Relaxed structures from a DFT study of these cases:
- Al on Co's site in CoSi2 (Fm-3m)
- Al on Si's site in CoSi2 (Fm-3m)
- interstitial Al in CoSi2 (Fm-3m)
- dissolved Al in CoSi2 (Fm-3m)
- Al migration by the interstitial mechanism in CoSi2 (Fm-3m)
- Al migration by the vacancy mechanism in CoSi2 (Fm-3m)

They can include metastable forms and reference structures, such as a clean host or a free molecule. Learned potentials proposed many of the starting structures, and made any amorphous part.

The perfect supercell (64 Co and 128 Si atoms), relaxed in r2SCAN:
192
Lattice="0 10.6314 10.6314 10.6314 0 10.6314 10.6314 10.6314 0" pbc="T T T"
Si 1.328 1.333 1.329
Si 3.986 3.991 1.329
Si 6.644 6.649 1.329
Si 9.302 9.307 1.33
Co 2.656 0.002 2.657
Co 5.314 2.66 2.656
Co 7.972 5.318 2.657
Co 10.629 7.976 2.657
Si 3.986 1.333 3.987
Si 1.328 3.99 3.987
Si 3.983 3.987 3.984
Si 6.644 3.991 3.987
Si 3.986 6.648 3.987
Si 6.641 6.645 3.984
Si 9.302 6.649 3.988
Si 6.644 9.306 3.987
Si 9.299 9.303 3.984
Si 11.96 9.306 3.987
Si 9.302 11.964 3.987
Si 11.957 11.961 3.984
Co 5.314 0.002 5.314
Co 2.656 2.66 5.314
Co 7.972 2.66 5.314
Co 5.314 5.318 5.314
Co 10.629 5.318 5.315
Co 7.971 7.976 5.315
Co 13.287 7.976 5.314
Co 10.629 10.634 5.315
Si 6.644 1.333 6.645
Si 3.986 3.991 6.645
Si 6.641 3.987 6.642
Si 9.302 3.991 6.645
Si 1.328 6.649 6.645
Si 3.983 6.645 6.642
Si 6.644 6.648 6.645
Si 9.299 6.645 6.642
Si 11.96 6.649 6.645
Si 3.986 9.306 6.645
Si 6.641 9.303 6.642
Si 9.302 9.306 6.645
Si 11.957 9.303 6.642
Si 14.618 9.306 6.645
Si 6.644 11.964 6.645
Si 9.299 11.961 6.642
Si 11.96 11.964 6.645
Si 14.614 11.961 6.642
Si 9.302 14.622 6.645
Si 11.957 14.619 6.642
Co 7.971 0.003 7.973
Co 5.313 2.66 7.972
Co 10.629 2.66 7.972
Co 2.655 5.318 7.972
Co 7.972 5.318 7.972
Co 13.287 5.318 7.973
Co 5.314 7.976 7.973
Co 10.629 7.976 7.972
Co 15.945 7.976 7.973
Co 7.972 10.633 7.973
Co 13.287 10.634 7.972
Co 10.629 13.291 7.972
Si 9.302 1.333 9.303
Si 6.644 3.991 9.303
Si 9.299 3.987 9.3
Si 11.96 3.991 9.303
Si 3.986 6.648 9.303
Si 6.641 6.645 9.3
Si 9.302 6.648 9.303
Si 11.957 6.645 9.3
Si 14.618 6.649 9.303
Si 1.328 9.306 9.303
Si 3.983 9.303 9.3
Si 6.644 9.306 9.303
Si 9.299 9.303 9.3
Si 11.96 9.306 9.303
Si 14.615 9.303 9.3
Si 17.276 9.307 9.303
Si 3.986 11.964 9.303
Si 6.641 11.961 9.3
Si 9.302 11.964 9.303
Si 11.957 11.961 9.3
Si 14.618 11.964 9.303
Si 17.272 11.961 9.3
Si 6.644 14.622 9.303
Si 9.299 14.619 9.3
Si 11.96 14.622 9.303
Si 14.614 14.619 9.299
Si 9.302 17.28 9.303
Si 11.957 17.277 9.3
Co 10.629 0.002 10.63
Co 7.971 2.66 10.63
Co 13.287 2.66 10.63
Co 5.313 5.318 10.63
Co 10.629 5.318 10.63
Co 15.945 5.318 10.63
Co 2.656 7.976 10.631
Co 7.972 7.976 10.63
Co 13.287 7.976 10.63
Co 18.603 7.976 10.63
Co 5.314 10.633 10.63
Co 10.63 10.634 10.63
Co 15.945 10.634 10.63
Co 7.972 13.292 10.63
Co 13.287 13.292 10.63
Co 10.629 15.949 10.63
Si 9.302 3.991 11.961
Si 11.957 3.987 11.958
Si 6.644 6.648 11.961
Si 9.299 6.645 11.958
Si 11.96 6.648 11.961
Si 14.614 6.645 11.957
Si 3.986 9.306 11.961
Si 6.641 9.303 11.958
Si 9.302 9.306 11.961
Si 11.957 9.303 11.958
Si 14.617 9.306 11.961
Si 17.272 9.303 11.958
Si 3.983 11.961 11.958
Si 6.644 11.964 11.961
Si 9.299 11.961 11.957
Si 11.96 11.964 11.961
Si 14.614 11.961 11.958
Si 17.275 11.964 11.961
Si 19.93 11.961 11.957
Si 6.641 14.619 11.958
Si 9.302 14.622 11.961
Si 11.957 14.619 11.958
Si 14.618 14.622 11.961
Si 17.272 14.619 11.958
Si 9.299 17.277 11.958
Si 11.96 17.28 11.961
Si 14.614 17.276 11.958
Si 11.957 19.935 11.958
Co 10.629 2.66 13.288
Co 7.971 5.318 13.288
Co 13.287 5.318 13.288
Co 5.314 7.976 13.288
Co 10.629 7.976 13.288
Co 15.945 7.976 13.288
Co 7.972 10.634 13.288
Co 13.287 10.634 13.288
Co 18.603 10.634 13.288
Co 10.629 13.291 13.288
Co 15.945 13.292 13.288
Co 13.287 15.949 13.288
Si 9.302 6.649 14.619
Si 11.957 6.645 14.615
Si 6.644 9.306 14.618
Si 9.299 9.303 14.615
Si 11.96 9.306 14.619
Si 14.614 9.303 14.616
Si 6.641 11.961 14.615
Si 9.302 11.964 14.619
Si 11.957 11.961 14.616
Si 14.618 11.964 14.619
Si 17.272 11.961 14.616
Si 9.299 14.619 14.615
Si 11.96 14.622 14.619
Si 14.614 14.619 14.616
Si 17.276 14.622 14.619
Si 19.93 14.619 14.615
Si 11.957 17.277 14.616
Si 14.618 17.28 14.619
Si 17.272 17.277 14.616
Si 14.615 19.935 14.615
Co 10.629 5.318 15.946
Co 7.971 7.976 15.946
Co 13.287 7.976 15.946
Co 10.629 10.633 15.946
Co 15.945 10.634 15.946
Co 13.287 13.292 15.947
Co 18.603 13.291 15.946
Co 15.945 15.949 15.946
Si 9.302 9.306 17.277
Si 11.957 9.303 17.273
Si 9.299 11.961 17.273
Si 11.96 11.964 17.277
Si 14.614 11.961 17.274
Si 11.957 14.619 17.273
Si 14.618 14.622 17.277
Si 17.272 14.619 17.273
Si 14.615 17.277 17.273
Si 17.276 17.28 17.277
Si 19.93 17.277 17.273
Si 17.272 19.935 17.273
Co 10.629 7.976 18.604
Co 13.287 10.633 18.604
Co 15.945 13.291 18.604
Co 18.603 15.949 18.604
Si 11.957 11.961 19.931
Si 14.615 14.619 19.931
Si 17.273 17.277 19.931
Si 19.93 19.935 19.931
